Relaxed crystal structures

Sc4Ga2O (Fd-3m), relaxed in r2SCAN:
{"group": "Fd-3m", "origin": 2, "cell": {"a": 12.458}, "sites": [["Sc", "48f", 0.3088, 0.125, 0.125], ["Sc", "16d", 0.5, 0.5, 0.5], ["Ga", "32e", 0.2824, 0.2824, 0.2824], ["O", "16c", 0, 0, 0]]}
